Relaxed structures: amorphous Ti50Zn26Ta24 oxide

A learned potential made each cell by melting and quenching, and DFT then relaxed it at 0 K.

A cell of the glass, with its volume free (O63Ta8Ti17Zn9), relaxed in r2SCAN+rVV10:
97
Lattice="10.6112 0 0 0 10.6112 0 0 0 10.6112" pbc="T T T"
Ti 3.061 3.677 0.046
O 6.412 1.815 0.243
O 2.044 2.124 0.393
Ti 0.245 2.69 0.42
O 2.179 9.335 0.369
Ta 2.259 7.177 0.632
O 4.03 0.274 0.676
O 2.59 5.314 0.669
O 7.468 4.465 0.825
Ta 9.682 10.504 0.869
Ti 5.909 0.257 0.956
O 7.786 10.138 0.951
O 9.135 1.84 1.106
O 4.372 3.384 1.311
O 7.599 7.042 1.671
Ti 2.417 0.292 1.767
O 0.594 0.325 1.905
O 0.435 3.47 1.997
O 0.881 7.403 2.006
O 3.59 7.399 2.045
Ti 7.64 8.69 2.278
O 5.917 9.469 2.401
O 9.498 9.138 2.467
Zn 7.57 5.237 2.553
O 5.487 1.242 2.741
Ti 4.274 2.689 2.942
O 2.656 1.792 2.959
Zn 8.952 2.084 3.032
O 2.857 9.755 3.069
Ti 0.176 8.082 3.536
O 8.032 3.611 3.635
O 7.892 0.504 3.695
Ti 3.436 8.129 3.686
Ti 1.239 3.239 3.775
O 2.945 4.124 3.792
O 10.569 1.736 4.093
Ti 5.933 10.507 4.089
O 5.303 3.62 4.247
O 7.563 8.535 4.186
O 6.827 5.839 4.252
O 0.266 4.561 4.523
O 9.817 6.939 4.5
O 1.826 7.795 4.607
O 4.926 8.885 4.637
O 4.324 6.536 4.711
O 10.513 9.618 4.869
Ti 6.165 7.394 4.995
Ti 8.652 10.087 4.96
O 4.732 0.763 5.148
Ta 7.042 3.994 5.202
Ti 4.007 4.836 5.164
O 1.621 2.6 5.585
Ti 0.578 1.038 5.692
Ti 10.047 5.563 5.772
O 7.008 10.203 5.896
O 7.257 2.386 6.137
O 2.186 10.534 6.069
O 8.432 4.917 6.199
Zn 1.265 8.745 6.176
O 9.333 0.687 6.32
O 5.493 4.533 6.489
O 2.763 4.832 6.541
O 6.498 7.258 6.668
Ta 3.966 0.261 6.824
O 3.551 2.165 7.024
Ti 7.412 0.922 7.239
O 0.265 4.324 7.242
O 10.328 6.703 7.357
Ta 2.12 3.359 7.526
O 0.829 1.72 7.611
O 4.489 9.236 7.721
O 5.661 0.996 7.782
Zn 6.08 5.65 7.943
O 0.521 9.097 7.891
Zn 5.257 2.936 8.006
O 8.19 9.128 8.106
Zn 6.297 8.483 8.324
Zn 9.794 2.149 8.375
O 3.001 0.269 8.716
Ta 9.634 8.166 8.677
Zn 1.131 0.078 8.81
O 8.083 1.61 8.789
O 3.656 3.67 8.924
O 6.665 3.921 8.905
Ta 10.48 5.29 8.913
O 6.047 6.861 9.326
O 1.286 3.894 9.433
O 8.909 6.412 9.361
O 9.523 3.714 9.787
O 0.868 6.606 9.79
O 3.444 7.636 9.764
Ta 3.826 9.502 9.775
O 10.526 0.917 9.995
O 5.709 9.612 10.081
Ti 7.544 3.1 10.233
O 9.938 8.968 10.348
Zn 7.252 6.199 10.54

A cell of the glass, with its volume free (O63Ta8Ti17Zn9), relaxed in r2SCAN+rVV10:
97
Lattice="10.5408 0 0 0 10.5408 0 0 0 10.5408" pbc="T T T"
Ta 6.07 4.55 0.035
O 7.595 3.466 0.142
O 5.866 9.013 0.095
Ti 4.258 1.932 0.194
Zn 1.613 5.041 0.298
O 8.71 7.986 0.342
Zn 0.703 0.982 0.393
O 0.244 9.674 0.517
O 7.436 6.008 0.596
O 3.13 6.101 0.731
Ti 4.17 9.359 0.696
O 0.554 3.473 0.811
Ti 9.319 6.199 0.787
O 9.273 1.6 0.944
O 2.983 3.138 0.872
O 3.919 0.509 1.248
O 5.517 2.826 1.261
Ti 9.571 9.066 1.707
O 5.365 5.233 1.784
O 8.036 10.024 1.822
O 9.189 4.67 1.929
O 1.429 1.359 2.145
O 4.101 8.339 2.157
Ti 1.971 3.171 2.332
O 10.058 7.255 2.448
Ti 3.552 5.816 2.468
Ti 8.558 1.03 2.675
O 1.548 5.058 2.68
O 7.483 2.539 2.878
Ti 5.626 3.513 2.969
O 3.719 3.998 3.111
O 10.11 10.251 3.134
Ti 8.833 3.837 3.448
O 2.318 7.265 3.355
O 9.883 2.281 3.557
O 7.267 7.765 3.732
O 7.039 4.695 3.829
Ti 0.89 0.808 3.863
Ta 0.637 6.507 3.865
Ti 3.445 8.817 3.874
O 2.315 10.198 3.967
O 4.603 6.407 4.129
O 7.662 0.399 4.339
O 1.885 2.496 4.321
O 5.108 9.568 4.314
O 5.254 2.407 4.394
O 10.034 4.976 4.461
Ta 6.403 6.357 4.606
Ta 6.869 9.339 4.954
O 0.335 7.861 5.146
Zn 3.547 2.174 5.269
Zn 6.81 1.829 5.438
Zn 0.928 3.906 5.356
O 1.897 5.622 5.452
O 3.196 8.302 5.714
O 0.143 0.297 5.867
O 6.161 7.67 6.03
O 8.55 8.787 5.969
O 8.636 2.571 6.054
O 7.216 5.515 6.228
Ti 10.215 9.029 6.444
Ta 3.167 6.573 6.517
O 6.401 10.227 6.647
O 4.032 0.818 6.716
O 0.765 2.694 6.83
O 4.675 5.489 6.79
Zn 4.478 9.497 6.934
O 6.302 2.831 7.081
O 3.283 3.235 7.107
Ta 9.785 1.59 7.266
Ti 7.968 4.19 7.305
O 9.662 5.181 7.331
Ti 6.013 6.482 7.694
Ta 4.778 2.129 7.939
O 4.49 7.766 7.855
Zn 7.656 9.489 7.889
O 9.278 10.44 7.95
O 0.021 7.99 8.006
O 2.154 6.613 8.085
Ti 1.899 2.91 8.324
O 8.745 2.802 8.492
Ti 0.186 6.022 8.498
O 7.304 7.747 8.503
O 6.972 4.944 8.619
O 1.366 4.502 8.932
O 2.983 1.74 9.221
O 0.297 1.851 9.161
O 5.379 1.068 9.381
O 4.829 3.608 9.43
Zn 3.565 7.053 9.579
O 5.443 6.369 9.717
Zn 0.987 8.526 9.709
O 9.486 5.058 9.83
O 2.89 8.85 10.041
Ta 9.447 3.108 10.347
Ti 6.926 7.633 10.287
O 0.474 6.716 10.39

A cell of the glass, with its volume free (O63Ta8Ti17Zn9), relaxed in r2SCAN+rVV10:
97
Lattice="10.5457 0 0 0 10.5457 0 0 0 10.5457" pbc="T T T"
O 6.272 2.136 0.108
O 7.177 4.958 0.428
O 1.433 8.103 0.417
O 9.468 3.438 0.547
Ta 6.67 10.539 0.491
O 9.209 6.844 0.585
O 5.448 6.851 0.613
O 10.118 9.566 0.782
Ta 7.591 3.226 0.919
Ta 1.537 10.015 0.856
O 8.291 1.11 1.041
Ti 7.268 6.978 1.063
O 7.175 8.873 1.206
O 2.034 3.776 1.387
Zn 0.377 2.492 1.534
Ti 10.476 7.681 1.6
O 2.855 0.346 1.992
O 5.889 0.53 2.189
O 0.36 0.703 2.448
O 2.905 6.305 2.497
Zn 9.075 10.347 2.513
O 7.207 3.226 2.749
O 0.261 6.168 2.658
O 4.45 8.738 2.741
O 1.506 8.832 2.678
Ti 1.638 5.032 2.757
O 7.596 6.447 2.801
O 9.402 8.431 3.023
Ti 4.291 10.535 3.113
O 0.049 3.514 3.23
O 4.277 2.106 3.449
Ti 2.992 7.873 3.404
Ti 6.574 1.582 3.743
O 8.048 0.756 3.829
O 4.961 4.84 3.752
Zn 6.822 4.93 3.763
Ti 1.345 10.512 3.845
Ti 8.475 7.407 4.278
O 2.203 4.204 4.403
O 3.055 9.894 4.466
Ta 4.067 3.526 4.639
O 7.206 8.567 4.611
O 5.501 0.228 4.746
O 1.746 1.598 4.654
Ta 0.485 3.033 4.964
O 2.378 7.122 5.019
O 6.132 2.838 5.206
O 0.521 9.744 5.213
O 7.762 5.643 5.337
O 9.772 1.716 5.502
O 9.784 7.45 5.689
O 4.722 7.962 5.864
Ti 6.029 9.204 5.891
Zn 3.032 0.576 5.991
O 10.092 4.473 5.96
O 3.915 2.29 6.203
O 4.023 5.112 6.316
Ti 3.338 6.824 6.482
Ti 5.687 1.646 6.639
Ti 0.205 8.621 6.6
O 7.133 0.435 6.677
Ti 8.848 1.118 6.911
O 1.343 3.023 6.923
Ta 8.015 4.767 7.014
O 7.993 2.928 7.094
O 7.119 8.342 7.163
O 9.397 9.821 7.164
O 4.654 10.345 7.186
Ti 0.552 4.683 7.541
O 2.182 8.413 7.486
O 1.783 5.941 7.564
O 2.089 0.443 7.662
Zn 4.692 4.183 7.838
O 6.477 5.269 7.988
O 5.54 2.507 8.169
O 9.365 5.23 8.306
O 9.94 1.528 8.406
O 10.137 7.872 8.434
Ti 3.597 9.394 8.4
Ta 8.337 8.529 8.521
Ta 1.36 1.876 8.581
O 4.379 7.654 8.579
Zn 1.388 7.349 9.148
O 0.866 3.761 9.189
Ti 5.456 6.432 9.449
O 2.968 2.554 9.468
O 4.087 5.037 9.542
O 7.275 7.304 9.526
O 7.949 10.13 9.453
Zn 4.635 1.685 9.693
O 2.728 9.921 9.9
O 5.206 10.339 9.89
Zn 9.526 0.635 10.148
Ti 2.426 4.397 10.222
Zn 9.848 5.183 10.297
O 0.907 1.167 10.45
O 1.284 5.767 10.356

A cell of the glass, with its volume free (O63Ta8Ti17Zn9), relaxed in r2SCAN+rVV10:
97
Lattice="10.5597 0 0 0 10.5597 0 0 0 10.5597" pbc="T T T"
O 4.164 6.322 0.136
O 0.351 0.722 0.532
Ti 9.372 1.862 0.455
O 5.715 0.144 0.832
O 5.211 3.813 0.804
O 10.121 3.54 0.87
Zn 8.855 5.047 0.979
O 7.558 2.829 1.1
O 2.542 4.689 1.34
O 7.584 8.701 1.254
O 3.149 10.427 1.337
Ta 1.259 9.882 1.373
O 10.26 8.564 1.563
Ta 3.585 6.528 1.942
O 2.168 7.796 1.908
Zn 7.162 1.213 2.264
O 9.111 1.323 2.281
O 4.767 8.06 2.269
O 8.68 6.236 2.406
Ta 4.672 9.876 2.45
Ti 8.658 8.081 2.571
O 1.218 2.313 2.695
Zn 5.2 3.705 2.7
O 5.146 5.641 2.909
Ta 2.01 3.94 3.29
O 1.203 10.087 3.265
O 6.358 10.239 3.28
Ti 10.073 2.458 3.389
Zn 1.092 7.168 3.436
O 6.171 2.319 3.487
O 3.635 2.812 3.533
O 2.595 5.829 3.52
O 0.183 4.408 3.554
O 8.939 9.49 3.782
O 7.116 7.801 3.978
O 3.744 10.103 4.037
O 8.543 3.412 4.122
Zn 9.005 5.366 4.187
Ti 6.022 6.406 4.397
O 10.09 7.016 4.558
Ti 7.479 9.685 4.76
Ti 2.07 9.974 4.871
O 10.252 1.688 4.981
O 7.126 5.173 5.023
Ta 7.054 2.785 5.11
O 1.782 8.046 5.101
O 7.511 0.913 5.245
O 2.153 3.685 5.257
Ti 3.64 2.43 5.397
O 4.532 6.83 5.42
O 5.212 3.491 5.568
O 2.171 1.099 5.658
O 0.325 9.844 5.924
Ta 10.454 7.9 6.247
O 4.795 1.1 6.33
O 6.1 9.029 6.263
Ti 3.114 7.32 6.375
O 8.63 8.698 6.381
O 1.921 5.908 6.534
O 3.264 9.316 6.633
Ta 0.258 1.125 6.699
O 7.284 2.784 7.079
Ti 4.884 10.173 7.201
O 0.412 3.011 7.326
O 3.389 3.093 7.32
Ta 1.876 4.169 7.268
O 9.667 6.389 7.272
O 9.196 0.758 7.532
Zn 5.375 3.321 7.593
O 1.188 8.113 7.674
Ti 7.284 8.538 7.653
O 6.916 6.705 7.876
O 3.937 7.223 8.079
O 1.354 0.417 8.183
O 6.698 10.263 8.349
Ti 7.759 1.487 8.417
Ti 2.235 9.498 8.495
Ti 8.677 6.331 8.805
O 3.964 10.221 8.866
O 5.097 4.682 8.961
O 2.096 4.715 9.107
Ti 5.238 6.636 9.109
O 8.669 8.175 9.128
O 5.996 2.126 9.245
O 8.592 2.762 9.405
O 6.003 8.246 9.61
O 7.563 5.246 10.01
O 10.1 6.063 10.091
O 1.536 8.968 10.148
O 8.232 0.444 10.223
Zn 4.403 1.034 10.158
O 3.233 2.5 10.186
Zn 10.411 7.986 10.203
Ti 6.709 3.56 10.262
Ti 3.671 4.148 10.277
Ti 6.973 9.644 10.427
Zn 0.846 4.627 10.546

A cell of the glass, with its volume free (O63Ta8Ti17Zn9), relaxed in r2SCAN+rVV10:
97
Lattice="10.4902 0 0 0 10.4902 0 0 0 10.4902" pbc="T T T"
O 3.265 7.432 0.079
O 7.55 10.231 0.082
Ti 9.043 3.973 0.305
Ti 5.734 4.541 0.426
Zn 0.264 6.543 0.415
O 8.248 2.28 0.563
Ti 2.15 3.961 0.59
O 8.435 7.851 0.562
O 0.257 3.407 0.766
O 6.031 6.376 0.811
O 3.938 4.59 1.052
O 5.728 2.747 1.162
O 4.76 10.239 1.346
O 7.594 4.639 1.473
O 10.062 10.264 1.514
Zn 4.053 1.719 1.559
O 1.628 5.652 1.614
Zn 0.218 1.653 1.691
Zn 3.559 6.405 1.718
Ta 7.731 6.73 1.914
O 9.58 5.977 2.004
O 2.103 2.218 2.222
Ti 7.261 2.486 2.228
O 6.143 8.317 2.636
O 6.755 0.794 2.781
O 9.217 2.506 2.873
O 0.822 8.004 3.001
O 8.667 8.245 3.054
Ti 5.454 10.135 3.113
Ti 0.63 6.249 3.172
Ti 9.975 9.334 3.337
O 4.475 6.251 3.416
O 3.972 0.77 3.473
O 6.625 3.451 3.652
O 7.244 6.238 3.817
O 0.802 0.552 3.978
Ta 2.534 1.906 4.129
O 8.794 0.287 4.223
Ti 5.785 7.326 4.172
O 2.103 5.626 4.313
O 3.695 3.403 4.383
Ta 9.765 1.953 4.582
O 0.925 3.073 4.646
O 10.129 5.637 4.66
O 5.215 9.141 4.814
Ti 3.822 5.147 4.966
O 2.41 8.75 5.286
O 10.179 8.957 5.298
O 5.819 1.447 5.413
Ti 6.625 3.099 5.389
Zn 8.494 6.263 5.402
O 8.468 2.896 5.513
Zn 8.23 9.741 5.661
O 2.413 0.958 5.797
Ti 1.016 4.876 5.834
O 4.707 6.885 5.773
O 7.51 7.896 5.977
Ta 1.076 10.042 6.016
O 5.623 4.517 6.112
Ta 3.933 8.581 6.273
O 10.176 0.949 6.466
O 2.808 4.888 6.509
O 0.3 3.571 7.042
O 8.222 5.135 7.077
O 0.374 6.04 7.123
Ti 5.601 1.119 7.157
O 4.327 10.173 7.228
O 7.049 10.204 7.241
O 6.713 2.661 7.513
O 4.069 2.326 7.623
O 1.375 9.37 7.739
Ti 6.457 4.737 7.875
O 3.381 7.667 7.941
Ta 7.235 8.34 7.859
Ti 9.781 4.883 8.024
Ti 10.396 1.875 8.104
O 6.435 6.603 8.088
Zn 3.302 4.139 8.185
O 1.589 1.652 8.525
O 8.882 8.463 8.592
O 9.312 3.132 8.943
Ti 3.324 1.339 8.96
O 4.88 4.882 9.069
O 9.78 0.459 9.227
O 5.769 8.678 9.19
O 5.515 1.048 9.297
Ta 2.304 8.534 9.324
Zn 7.309 2.145 9.361
O 1.932 4.588 9.48
Zn 4.854 6.882 9.462
O 7.134 4.201 9.576
O 9.608 5.509 9.765
O 3.15 10.091 9.769
O 0.582 8.327 10.204
Ti 5.782 10.089 10.338
O 3.221 2.391 10.392
Ta 9.33 9.513 10.364

A cell of the glass, with its volume free (O63Ta8Ti17Zn9), relaxed in r2SCAN+rVV10:
97
Lattice="10.7738 0 0 0 10.7738 0 0 0 10.7738" pbc="T T T"
Zn 0.24 7.526 0.021
O 8.825 4.761 0.133
O 4.014 10.28 0.104
O 1.66 0.695 0.341
O 3.322 5.509 0.377
O 1.144 3.076 0.485
Ta 5.149 6.201 0.592
O 6.804 7.202 0.63
O 6.912 10.219 0.646
O 1.969 8.679 0.803
Ta 1.691 4.867 1.088
O 5.456 1.526 1.396
O 10.057 7.953 1.611
O 9.461 10.71 1.6
O 7.775 3.082 1.666
O 4.442 7.831 1.661
Zn 6.19 8.766 1.8
Ti 1.9 1.85 1.964
O 0.082 4.852 2.237
O 2.658 3.582 2.339
Ti 9.051 4.364 2.269
O 5.443 5.315 2.258
Ti 2.757 8.027 2.394
O 1.946 6.45 2.476
O 0.502 1.664 2.867
O 8.418 5.831 2.928
Ta 9.414 9.26 2.862
O 3.117 0.818 2.963
Zn 10.583 6.556 3.006
O 7.672 8.969 2.991
Ti 5.942 1.225 3.108
Zn 4.217 4.132 3.225
Zn 9.547 1.508 3.565
O 1.583 9.28 3.579
O 5.273 10.364 3.743
Zn 6.672 5.704 3.801
O 7.665 1.088 3.895
O 9.401 3.462 3.873
O 5.251 2.612 3.988
O 3.776 8.459 4.076
O 10.253 7.915 4.27
Ta 3.163 10.284 4.303
O 6.258 7.412 4.466
O 9.877 10.399 4.464
O 4.776 4.915 4.936
O 7.423 4.402 5.244
Ti 5.554 8.771 5.151
Ti 0.364 9.169 5.263
Ti 5.911 3.567 5.661
Ti 9.366 3.915 5.699
O 1.733 10.705 5.689
Ti 7.649 0.78 5.819
O 0.495 3.935 5.983
O 7.094 9.673 6.022
O 4.17 10.249 5.994
O 6.275 1.709 6.19
O 9.027 2.24 6.225
Zn 4.313 5.988 6.442
O 1.369 8.12 6.458
O 4.83 7.784 6.702
O 9.787 8.786 6.907
O 3.572 1.819 7.032
Ti 2.891 0.146 7.179
O 9.145 5.131 7.174
O 3.119 4.789 7.298
O 5.493 3.987 7.396
Ti 1.403 4.271 7.494
O 8.354 0.351 7.59
Ti 8.146 9.333 7.647
Ti 0.289 7.722 7.844
O 0.644 5.886 7.989
Zn 9.062 2.027 8.24
Ti 4.077 3.106 8.202
O 7.017 8.001 8.28
Ti 5.143 8.478 8.428
O 3.365 9.536 8.454
O 1.643 0.5 8.67
O 10.734 3.431 8.69
O 2.288 3.106 8.882
O 8.161 3.653 8.89
O 5.839 10.208 8.886
Ta 9.662 5.061 9.007
O 9.525 6.998 9.23
O 0.961 8.621 9.279
O 4.853 2.107 9.538
O 8.789 9.528 9.615
Ti 0.951 1.987 9.745
O 4.719 7.314 9.663
O 9.971 1.297 9.889
Zn 7.936 7.761 10.059
Ta 2.317 9.92 10.11
O 7.385 1.554 10.181
Ta 5.571 0.541 10.432
O 5.898 4.65 10.415
O 0.566 5.584 10.495
Ta 7.341 3.491 10.624
Ti 8.646 0.146 10.732
